Relaxed structures from a DFT study of these cases:
- Al on Ga's site with added H near the interface of amorphous HfO2 on amorphous InGa3Zn2O8
- Al on Ga's site near the interface of amorphous HfO2 on amorphous InGa3Zn2O8

They can include metastable forms and reference structures, such as a clean host or a free molecule. Learned potentials proposed many of the starting structures, and made any amorphous part.

A periodic cell (Ga30HHf40In10O160Zn20, charge -1), relaxed in r2SCAN:
261
Lattice="11 0 0 0 11 0 0 0 25.96" pbc="T T T"
Ga 0.839 4.843 0.188
O 0.593 1.316 0.347
Ga 1.785 9.316 0.556
O 4.292 10.985 0.632
O 4.483 5.733 0.727
O 0.593 7.939 0.728
O 10.228 5.809 0.948
O 3.446 8.456 0.906
Zn 4.732 1.889 0.983
In 9.681 2.448 1.08
O 7.611 9.978 1.313
Zn 7.219 0.865 1.71
O 1.798 5.467 1.69
O 7.133 5.847 1.703
Zn 7.039 7.961 1.797
In 9.692 9.851 1.821
O 0.91 10.328 1.888
Ga 1.349 1.261 2.104
O 3.099 2.009 2.137
O 6.212 2.6 2.118
Zn 5.689 4.554 2.15
Ga 4.462 9.768 2.082
Ga 0.48 6.75 2.249
O 9.018 7.791 2.278
O 0.52 2.996 2.357
O 9.256 0.891 2.472
Ga 8.855 5.625 2.516
In 3.442 6.739 2.524
O 8.879 3.737 2.573
Zn 2.577 3.808 2.69
O 5.198 8.077 2.865
O 5.695 0.059 3.005
O 1.674 7.865 3.089
O 3.202 10.225 3.335
O 4.177 4.845 3.369
Zn 7.55 2.85 3.645
O 10.552 5.801 3.562
Zn 3.982 1 3.695
Ga 1.41 9.652 3.694
Ga 0.092 4.046 3.853
O 10.216 9.668 3.946
O 1.109 0.741 4.042
O 8.098 6.121 4.238
In 10.038 0.804 4.513
In 9.057 7.966 4.487
Ga 6.704 10.723 4.489
O 1.822 4.162 4.556
O 7.141 8.968 4.617
Ga 5.492 8.001 4.723
O 7.993 1.052 4.948
O 6.456 3.674 4.944
O 3.306 6.761 4.875
O 10.194 2.971 5.044
O 3.631 1.992 5.239
Ga 3.37 4.959 5.185
Ga 7.138 5.244 5.505
O 1.435 9.2 5.506
O 5.883 6.559 5.774
O 4.343 8.955 5.845
O 5.849 0.363 5.98
In 1.875 1.2 5.999
Ga 2.719 8.044 6.029
Zn 5.066 2.866 6.121
O 9.675 7.908 6.487
O 10.739 0.302 6.559
Zn 10.984 9.311 6.742
Ga 7.429 1.129 6.8
Ga 10.473 3.412 6.803
O 4.054 4.482 6.851
O 8.075 5.074 7.097
Ga 4.77 10.342 7.093
O 2.903 10.84 7.249
O 1.061 2.607 7.32
O 10.648 5.155 7.313
O 6.376 2.464 7.511
Zn 5.805 7.346 7.479
O 9.141 2.341 7.604
Ga 9.218 6.51 7.614
O 2.131 7.502 7.72
O 6.056 9.197 7.771
O 8.243 10.834 7.925
Ga 9.913 0.667 8.227
Zn 1.022 5.95 8.299
H 4.998 0.288 8.427
O 7.66 7.298 8.472
In 7.737 3.658 8.638
O 0.43 9.833 8.684
Ga 4.241 4.702 8.765
Ga 7.597 9.209 8.78
O 4.626 6.647 8.894
Ga 2.25 10.338 8.871
Zn 1.803 2.65 9.017
Zn 5.426 1.676 9.152
O 3.794 2.909 9.197
O 10.35 6.888 9.238
Ga 2.968 7.44 9.442
O 6.052 4.603 9.627
O 2.441 5.495 9.617
O 3.581 9.245 9.582
O 2.027 0.775 9.976
O 7.187 2.071 10.027
Ga 10.81 8.68 10.024
O 9.936 1.026 10.066
O 9.026 9.279 10.118
In 6.412 6.627 10.212
O 8.893 4.208 10.425
O 6.473 8.935 10.433
O 1.47 7.901 10.62
O 1.141 3.155 10.745
Ga 9.6 5.917 10.683
Ga 4.892 9.907 10.802
O 4.981 0.726 10.874
Ga 8.295 0.956 10.977
Zn 0.534 0.463 11.129
In 3.384 1.981 11.227
O 8.205 6.874 11.293
Ga 1.872 4.808 11.391
Zn 7.194 3.5 11.483
O 3.554 4.018 11.728
O 0.022 5.349 11.691
Ga 7.994 8.832 11.677
O 5.136 6.713 11.869
O 0.141 9.626 11.866
In 10.267 3.159 11.982
O 7.762 10.697 12.201
O 8.328 2.136 12.469
Ga 4.747 5.092 12.516
Ga 1.194 8.07 12.505
O 4.545 9.349 12.475
O 10.988 1.315 12.809
O 2.153 6.349 12.842
O 2.821 0.934 12.936
O 6.253 4.148 12.956
Zn 5.752 8.037 13.239
O 1.308 3.741 13.331
O 10.636 7.436 13.41
O 7.632 8.315 13.397
Zn 10.383 10.434 13.45
Zn 3.473 10.237 13.684
O 9.73 4.211 13.791
Hf 0.275 5.537 13.859
Hf 7.43 0.825 14.062
Hf 1.561 1.962 14.087
O 2.133 8.644 14.091
O 4.323 5.265 14.37
Zn 8.956 7.492 14.527
O 5.736 2.036 14.674
Hf 3.193 6.934 14.723
O 8.937 10.7 14.724
Hf 5.762 4.029 15.017
O 4.936 7.95 14.994
O 0.542 10.807 15.053
O 8.473 2.155 15.318
O 6.137 10.634 15.274
O 1.674 5.675 15.372
O 3.033 2.457 15.489
O 7.338 5.087 15.572
O 10.082 5.974 15.599
O 3.321 10.594 15.571
O 0.398 2.212 15.744
Hf 9.143 4.111 15.783
Hf 9.946 0.864 16.101
Hf 4.614 1.024 16.102
O 7.957 7.913 16.147
Hf 1.566 9.473 16.16
Hf 6.171 8.883 16.438
O 2.7 7.681 16.614
O 10.996 8.124 16.702
O 5.418 3.925 17.004
O 10.954 4.133 17.045
Hf 1.827 3.007 17.14
Hf 0.687 6.221 17.077
O 10.122 10.395 17.494
O 5.938 1.202 17.615
O 5.477 7.184 17.552
O 8.435 4.275 17.693
Hf 9.135 8.504 17.738
Hf 6.842 5.628 17.792
O 9.504 1.835 17.881
O 3.49 1.893 17.887
O 7.498 9.712 17.913
O 2.149 10.104 17.902
O 2.179 4.837 18.013
O 4.953 9.698 17.966
Hf 3.68 8.081 18.444
O 1.035 1.796 18.543
O 8.232 6.851 18.665
Hf 5.269 2.847 18.797
Hf 10.041 3.65 18.884
O 10.739 5.775 18.894
O 1.643 7.522 18.987
Hf 6.388 10.937 19.231
Hf 10.048 0.418 19.256
Hf 2.655 0.517 19.314
O 6.053 4.775 19.4
O 10.124 8.451 19.543
O 3.821 6.457 19.68
O 6.904 2.096 19.791
Hf 1.763 5.63 19.922
O 4.609 0.933 19.99
O 3.232 9.416 20.104
O 8.344 10.813 20.131
O 8.827 4.525 20.235
O 0.76 10.797 20.167
O 0.705 3.91 20.312
O 4.174 3.442 20.427
Hf 9.448 6.499 20.434
O 9.835 2.09 20.46
Hf 0.958 8.781 20.519
O 6.125 9.751 20.953
O 2.336 1.626 21.125
Hf 4.719 5.318 21.183
Hf 7.608 3.25 21.282
O 0.391 6.795 21.26
O 8.039 7.684 21.302
Hf 0.529 2.308 21.535
O 2.634 5.589 21.747
Hf 8.097 9.623 21.812
Hf 4.348 9.041 21.872
O 10.259 9.493 21.924
Hf 4.185 2.008 22.002
O 6.62 4.89 21.968
O 5.284 7.176 22.009
O 2.255 8.439 22.167
O 9.121 5.701 22.434
O 6.204 2.133 22.484
O 4.184 10.959 22.512
O 4.218 3.969 22.9
Hf 7.223 6.663 22.934
O 8.669 2.823 22.951
O 0.433 3.489 23.124
Hf 1.597 6.755 23.083
O 0.411 0.931 23.218
O 7.221 8.68 23.498
O 8.658 10.753 23.496
Hf 10.644 10.149 23.749
Hf 9.602 4.407 23.899
O 0.246 8.182 23.935
O 3.133 1.706 24.014
O 4.276 8.914 24.013
Hf 7.073 2.182 24.396
O 3.081 6.364 24.395
O 0.282 5.783 24.515
O 5.771 5.946 24.451
O 6.044 0.294 24.643
Hf 3.883 10.848 24.554
Hf 1.233 2.188 24.655
O 8.473 6.465 24.704
Hf 4.118 4.479 24.792
O 1.893 10.252 24.947
O 8.001 3.887 25.102
Hf 7.461 9.959 25.15
O 5.388 2.985 25.384
Hf 4.611 7.443 25.375
Hf 10.146 7.352 25.403
O 10.642 3.491 25.52
O 2.3 3.824 25.46
O 9.573 9.4 25.529
Zn 7.145 5.451 25.813
O 8.178 1.244 25.862
O 6.293 8.349 25.947

A periodic cell (Ga30HHf40In10O160Zn20, charge -1), relaxed in r2SCAN:
261
Lattice="11 0 0 0 11 0 0 0 25.96" pbc="T T T"
O 6.294 8.366 0.006
Ga 0.838 4.841 0.194
O 0.598 1.311 0.347
Ga 1.784 9.321 0.547
O 4.314 0.017 0.636
O 4.405 5.822 0.657
O 0.564 7.965 0.761
O 3.454 8.495 0.879
Zn 4.786 1.921 1.015
O 10.239 5.811 0.962
In 9.694 2.43 1.078
O 7.64 9.976 1.323
Zn 7.244 0.836 1.726
O 1.8 5.449 1.697
O 7.093 5.76 1.784
Zn 7.021 7.934 1.802
In 9.712 9.832 1.816
O 0.931 10.332 1.9
Ga 1.377 1.252 2.1
O 3.126 2.006 2.14
Ga 4.466 9.763 2.061
O 6.305 2.51 2.198
Ga 0.522 6.748 2.263
O 8.977 7.767 2.269
O 0.548 2.979 2.355
O 9.284 0.892 2.502
Ga 8.875 5.649 2.508
In 3.493 6.698 2.461
O 8.972 3.75 2.61
Zn 2.561 3.789 2.699
Zn 5.91 4.4 2.662
O 5.202 8.058 2.861
O 5.705 0.006 3.011
O 1.746 7.855 3.067
O 3.228 10.224 3.339
O 4.159 4.816 3.386
O 10.576 5.827 3.574
Zn 4.024 0.991 3.679
Zn 7.783 2.723 3.741
Ga 1.461 9.63 3.689
Ga 0.045 4.035 3.823
O 10.233 9.637 3.93
O 1.143 0.734 4.058
O 8.139 6.116 4.253
In 10.085 0.75 4.535
In 9.072 7.957 4.493
Ga 6.714 10.69 4.489
O 1.781 4.131 4.572
O 7.146 8.939 4.635
Ga 5.482 7.981 4.718
O 6.474 3.745 4.76
O 3.316 6.742 4.887
O 8.021 1.022 4.961
O 10.153 2.957 5.036
O 3.681 2.016 5.207
Ga 3.32 4.944 5.19
Ga 7.168 5.256 5.507
O 1.441 9.174 5.498
O 5.895 6.547 5.773
O 4.347 8.938 5.853
O 5.865 0.346 5.974
In 1.928 1.232 5.984
Ga 2.724 8.022 6.032
Zn 5.115 2.908 6.061
O 9.686 7.905 6.498
O 10.758 0.286 6.571
Ga 7.43 1.095 6.815
Ga 10.483 3.403 6.791
O 4.07 4.473 6.836
Zn 0.01 9.294 6.755
O 8.088 5.054 7.088
Ga 4.779 10.33 7.088
O 2.921 10.852 7.244
O 1.084 2.616 7.3
O 10.651 5.143 7.319
O 6.409 2.492 7.447
Zn 5.808 7.34 7.475
O 9.165 2.33 7.614
Ga 9.229 6.503 7.616
O 2.126 7.498 7.725
O 6.063 9.189 7.777
O 8.252 10.819 7.932
Ga 9.925 0.654 8.232
Zn 1.023 5.942 8.31
H 5.051 0.303 8.4
O 7.664 7.28 8.469
In 7.758 3.648 8.637
O 0.44 9.827 8.689
Ga 4.245 4.698 8.754
Ga 7.604 9.191 8.785
O 4.629 6.64 8.889
Ga 2.258 10.34 8.864
Zn 1.798 2.648 9.013
Zn 5.423 1.695 9.131
O 3.797 2.906 9.187
O 10.356 6.882 9.243
Ga 2.972 7.436 9.443
O 6.059 4.593 9.611
O 2.446 5.489 9.616
O 3.59 9.244 9.57
O 2.027 0.776 9.968
O 7.186 2.063 10.004
Ga 10.819 8.675 10.031
O 9.935 1.013 10.069
O 9.032 9.265 10.12
In 6.412 6.615 10.213
O 8.894 4.204 10.426
O 6.477 8.925 10.432
O 1.48 7.897 10.624
O 1.139 3.152 10.739
Ga 9.601 5.914 10.687
Ga 4.899 9.905 10.797
O 4.979 0.724 10.851
Ga 8.29 0.952 10.972
Zn 0.538 0.462 11.13
In 3.385 1.977 11.224
O 8.203 6.866 11.293
Ga 1.873 4.801 11.394
Zn 7.188 3.498 11.475
O 3.555 4.013 11.725
O 0.024 5.345 11.692
Ga 7.996 8.826 11.68
O 5.133 6.709 11.867
O 0.147 9.623 11.867
In 10.264 3.157 11.988
O 7.756 10.694 12.198
O 8.319 2.137 12.458
Ga 4.741 5.091 12.521
Ga 1.2 8.066 12.509
O 4.553 9.353 12.472
O 10.984 1.312 12.806
O 2.156 6.344 12.845
O 2.816 0.93 12.931
O 6.25 4.145 12.95
Zn 5.752 8.034 13.239
O 1.307 3.735 13.327
O 10.638 7.432 13.407
O 7.635 8.309 13.398
Zn 10.387 10.433 13.451
Zn 3.479 10.236 13.685
O 9.73 4.211 13.794
Hf 0.278 5.534 13.861
Hf 7.425 0.823 14.064
Hf 1.557 1.954 14.09
O 2.137 8.645 14.091
O 4.327 5.266 14.375
Zn 8.955 7.484 14.534
O 5.731 2.038 14.678
Hf 3.195 6.935 14.73
O 8.941 10.705 14.721
Hf 5.771 4.032 15.019
O 4.937 7.953 14.994
O 0.551 10.825 15.053
O 8.465 2.157 15.317
O 6.141 10.637 15.276
O 1.675 5.677 15.377
O 3.022 2.45 15.492
O 7.346 5.09 15.569
O 10.082 5.977 15.599
O 3.327 10.594 15.571
O 0.38 2.233 15.737
Hf 9.149 4.109 15.79
Hf 9.943 0.871 16.102
Hf 4.612 1.03 16.109
O 7.955 7.919 16.151
Hf 1.568 9.482 16.164
Hf 6.17 8.888 16.445
O 2.7 7.689 16.616
O 10.994 8.133 16.7
O 5.42 3.931 17.004
Hf 1.821 3.016 17.141
O 10.953 4.144 17.053
Hf 0.685 6.23 17.081
O 10.122 10.404 17.495
O 5.938 1.21 17.62
O 5.473 7.191 17.554
O 8.435 4.284 17.698
Hf 9.133 8.513 17.743
Hf 6.841 5.636 17.798
O 9.5 1.846 17.881
O 3.489 1.908 17.892
O 7.497 9.72 17.917
O 2.147 10.121 17.901
O 2.18 4.847 18.014
O 4.953 9.706 17.97
O 1.03 1.805 18.538
Hf 3.679 8.09 18.451
O 8.227 6.861 18.67
Hf 5.268 2.857 18.805
Hf 10.037 3.662 18.892
O 10.733 5.787 18.894
O 1.641 7.532 18.985
Hf 6.388 10.948 19.24
Hf 10.047 0.43 19.257
Hf 2.655 0.531 19.321
O 6.054 4.784 19.404
O 10.118 8.463 19.546
O 3.821 6.473 19.691
O 6.904 2.105 19.799
Hf 1.759 5.641 19.921
O 4.609 0.944 19.99
O 3.226 9.432 20.105
O 8.345 10.819 20.137
O 8.827 4.537 20.249
O 0.758 10.809 20.168
O 0.701 3.921 20.31
O 4.183 3.457 20.441
Hf 9.442 6.51 20.442
O 9.833 2.099 20.464
Hf 0.955 8.793 20.52
O 6.127 9.763 20.965
O 2.334 1.646 21.125
Hf 4.712 5.336 21.206
Hf 7.599 3.264 21.292
O 0.386 6.804 21.255
O 8.033 7.69 21.312
Hf 0.526 2.324 21.541
O 2.623 5.589 21.743
Hf 8.1 9.626 21.818
Hf 4.342 9.062 21.877
O 10.265 9.494 21.927
Hf 4.18 2.034 22.018
O 6.62 4.906 21.974
O 5.279 7.193 22.032
O 2.245 8.447 22.165
O 6.201 2.151 22.497
O 9.123 5.721 22.458
O 4.183 10.985 22.514
O 4.22 3.993 22.922
O 8.658 2.844 22.966
Hf 7.229 6.665 22.962
O 0.426 3.5 23.131
Hf 1.585 6.76 23.08
O 0.412 0.939 23.217
O 7.241 8.679 23.518
O 8.667 10.755 23.498
Hf 10.652 10.153 23.752
Hf 9.588 4.419 23.928
O 3.132 1.722 24.016
O 0.243 8.183 23.95
O 4.271 8.952 24
O 3.088 6.387 24.348
Hf 7.074 2.189 24.409
O 0.28 5.789 24.531
O 5.79 5.951 24.464
O 6.055 0.304 24.644
Hf 3.889 10.871 24.563
Hf 1.233 2.195 24.654
Hf 4.117 4.506 24.828
O 8.461 6.433 24.752
O 1.889 10.265 24.944
O 8.006 3.877 25.145
Hf 7.473 9.97 25.161
Hf 4.617 7.463 25.347
O 5.399 3.004 25.41
Hf 10.135 7.349 25.415
O 10.645 3.49 25.528
O 2.298 3.831 25.463
O 9.579 9.405 25.533
O 8.197 1.234 25.86
Zn 7.085 5.399 25.883

A periodic cell (Ga30HHf40In10O160Zn20, charge +1), relaxed in r2SCAN:
261
Lattice="11 0 0 0 11 0 0 0 25.96" pbc="T T T"
O 6.231 8.413 0.004
Ga 0.83 4.866 0.121
O 0.582 1.294 0.327
Ga 1.779 9.351 0.522
O 4.482 5.747 0.71
O 4.304 10.978 0.67
Zn 4.766 1.882 0.945
O 10.227 5.854 0.914
O 0.435 8.11 0.853
O 3.417 8.458 0.903
In 9.723 2.414 1.048
O 7.668 9.964 1.306
O 1.781 5.538 1.605
Zn 7.266 0.835 1.733
O 7.135 5.829 1.668
Zn 7.019 7.971 1.759
In 9.758 9.788 1.795
O 1.031 10.364 1.919
Zn 5.643 4.569 1.982
Ga 1.375 1.264 2.074
O 3.124 2.022 2.123
O 6.2 2.627 2.131
Ga 4.506 9.766 2.102
Ga 0.47 6.771 2.25
O 0.535 2.984 2.304
O 8.933 7.773 2.34
In 3.445 6.786 2.389
O 9.311 0.85 2.465
Zn 2.511 3.84 2.545
Ga 8.838 5.673 2.486
O 8.983 3.765 2.577
O 5.229 8.053 2.878
O 5.764 0.052 3.028
O 1.686 7.83 3.157
O 4.164 4.879 3.283
Zn 7.538 2.978 3.533
O 10.504 5.837 3.541
O 3.327 10.167 3.471
Zn 3.99 1.032 3.648
Ga 1.486 9.641 3.691
Ga 10.973 4.032 3.759
O 1.158 0.728 4.037
O 10.306 9.592 3.963
O 8.058 6.053 4.281
O 1.736 4.301 4.363
In 10.071 0.753 4.476
In 9.029 7.918 4.488
Ga 6.71 10.593 4.52
Ga 5.463 7.737 4.741
O 3.49 6.921 4.825
O 7.059 8.823 4.783
Ga 3.285 5.066 4.937
O 8.045 0.827 5.014
O 10.201 2.908 5.008
O 6.655 3.519 5.097
O 3.619 2.022 5.245
Ga 7.239 5.16 5.621
O 1.661 9.371 5.587
O 5.785 6.258 5.82
O 5.816 0.291 5.997
In 1.921 0.998 5.993
Zn 5.271 2.479 5.962
Ga 2.797 8.054 6.095
O 9.824 7.788 6.412
O 4.607 8.637 6.366
O 10.831 0.276 6.55
Zn 0.018 9.267 6.644
H 2.905 3.697 6.743
Ga 7.571 1.052 6.829
Ga 10.553 3.25 6.764
O 3.253 4.609 6.76
O 1.226 2.574 7.246
O 10.859 4.999 7.242
Ga 4.787 10.307 7.156
O 8.16 5.128 7.26
O 3.075 10.943 7.431
Ga 9.563 6.358 7.522
Zn 5.542 7.138 7.497
O 9.191 2.237 7.601
O 6.399 2.319 7.553
O 2.126 7.363 7.659
Zn 1.628 5.447 7.763
O 8.363 10.671 7.818
Ga 9.996 0.5 8.263
O 7.207 7.631 8.322
O 0.395 9.784 8.633
O 5.814 10.427 8.64
In 7.784 3.563 8.689
Ga 7.438 9.373 8.903
Ga 2.222 10.245 8.927
Zn 1.79 2.541 9.022
O 4.546 6.481 9.041
O 3.838 2.832 9.139
Zn 5.517 1.486 9.178
O 10.182 6.875 9.199
Ga 2.81 7.315 9.467
Ga 4.25 4.6 9.569
O 3.515 9.091 9.554
O 2.361 5.414 9.662
O 6.184 4.566 9.854
O 1.968 0.696 9.975
O 7.233 1.979 10.043
Ga 10.704 8.61 9.962
O 9.969 0.983 10.07
O 8.975 9.311 10.141
In 6.45 6.703 10.208
O 8.956 4.124 10.415
O 1.334 7.864 10.597
O 6.472 8.894 10.585
Ga 9.613 5.851 10.659
Ga 4.867 9.867 10.72
O 4.853 0.694 10.804
O 1.294 3.069 10.792
Ga 8.349 0.914 11.031
Zn 0.524 0.397 11.19
In 3.311 1.965 11.221
O 8.248 6.856 11.267
Zn 7.19 3.486 11.5
O 3.743 4.148 11.476
Ga 1.861 4.786 11.479
O 10.996 5.25 11.701
Ga 8.034 8.807 11.748
O 5.184 6.722 11.885
O 0.088 9.603 11.906
In 10.261 3.125 12.001
O 7.798 10.679 12.264
O 4.46 9.345 12.412
O 8.335 2.132 12.483
Ga 1.136 8.059 12.505
Ga 4.839 5.128 12.583
O 0.015 1.327 12.831
O 2.138 6.346 12.804
O 2.851 0.958 12.96
O 6.276 4.103 13.019
Zn 5.723 8.11 13.216
O 1.466 3.776 13.283
O 10.599 7.375 13.391
O 7.623 8.263 13.435
Zn 10.37 10.422 13.496
Zn 3.451 10.219 13.676
O 9.825 4.12 13.85
Hf 0.278 5.52 13.877
Hf 7.434 0.82 14.109
Hf 1.599 1.992 14.103
O 2.093 8.618 14.086
O 4.295 5.237 14.372
Zn 8.933 7.424 14.563
O 5.74 2.022 14.728
Hf 3.186 6.943 14.721
O 8.934 10.687 14.774
O 4.926 7.946 14.98
Hf 5.74 4.007 15.069
O 0.548 10.813 15.059
O 8.482 2.146 15.342
O 6.13 10.613 15.26
O 1.675 5.672 15.371
O 3.065 2.46 15.504
O 7.34 5.057 15.593
O 10.075 5.957 15.602
O 3.297 10.574 15.555
O 0.433 2.223 15.751
Hf 9.145 4.092 15.822
Hf 9.971 0.869 16.112
Hf 4.611 0.976 16.125
O 7.948 7.855 16.189
Hf 1.55 9.469 16.17
Hf 6.179 8.869 16.43
O 2.698 7.679 16.609
O 10.986 8.11 16.702
O 5.407 3.981 17.049
O 10.966 4.135 17.064
Hf 0.692 6.215 17.086
Hf 1.847 3.007 17.158
O 10.151 10.394 17.496
O 5.966 1.229 17.605
O 5.48 7.206 17.565
O 8.448 4.291 17.734
Hf 9.14 8.508 17.745
Hf 6.859 5.649 17.806
O 9.531 1.85 17.878
O 3.507 1.879 17.89
O 4.945 9.742 17.909
O 7.507 9.724 17.887
O 2.149 10.09 17.912
O 2.193 4.845 18.016
Hf 3.687 8.101 18.433
O 1.058 1.794 18.559
O 8.241 6.865 18.703
Hf 5.283 2.858 18.798
Hf 10.063 3.664 18.907
O 10.755 5.785 18.911
O 1.657 7.531 18.989
Hf 10.068 0.427 19.25
Hf 6.412 10.956 19.205
Hf 2.684 0.51 19.313
O 6.098 4.781 19.433
O 10.136 8.463 19.547
O 3.839 6.47 19.668
O 6.924 2.112 19.787
Hf 1.784 5.639 19.921
O 4.639 0.948 19.988
O 3.265 9.438 20.091
O 8.356 10.824 20.115
O 0.772 10.814 20.189
O 0.741 3.912 20.318
O 8.875 4.545 20.29
O 9.865 2.095 20.445
O 4.183 3.459 20.419
Hf 9.46 6.526 20.452
Hf 0.968 8.795 20.505
O 6.131 9.758 20.908
O 2.377 1.605 21.124
Hf 4.74 5.34 21.167
Hf 7.596 3.284 21.265
O 0.402 6.81 21.272
O 8.051 7.712 21.324
Hf 0.57 2.282 21.499
O 2.659 5.614 21.745
Hf 8.083 9.657 21.802
Hf 4.372 9.064 21.852
O 10.248 9.486 21.935
Hf 4.215 2.018 21.982
O 6.631 4.923 21.987
O 5.281 7.196 22.008
O 2.274 8.464 22.141
O 6.223 2.156 22.495
O 9.122 5.754 22.507
O 4.238 10.978 22.522
O 8.699 2.795 22.902
O 4.23 3.976 22.884
Hf 7.215 6.708 22.939
O 0.49 3.467 23.101
Hf 1.619 6.792 23.059
O 0.43 0.935 23.205
O 7.119 8.757 23.459
O 8.646 10.783 23.491
Hf 10.641 10.171 23.733
Hf 9.673 4.342 23.806
O 3.174 1.726 24.025
O 0.333 8.233 23.98
O 4.244 8.931 24.003
Hf 7.098 2.221 24.386
O 5.76 5.971 24.449
O 3.066 6.355 24.406
O 0.274 5.803 24.474
Hf 1.265 2.168 24.642
Hf 3.926 10.87 24.551
O 6.062 0.339 24.691
Hf 4.113 4.482 24.759
O 8.387 6.733 24.753
O 1.927 10.312 24.948
O 8.03 3.971 24.997
Hf 7.467 9.956 25.13
Hf 4.605 7.462 25.321
O 5.422 3.032 25.404
Hf 10.155 7.369 25.366
O 10.658 3.494 25.492
O 2.308 3.819 25.469
O 9.571 9.438 25.495
Zn 7.199 5.509 25.76
O 8.181 1.327 25.901
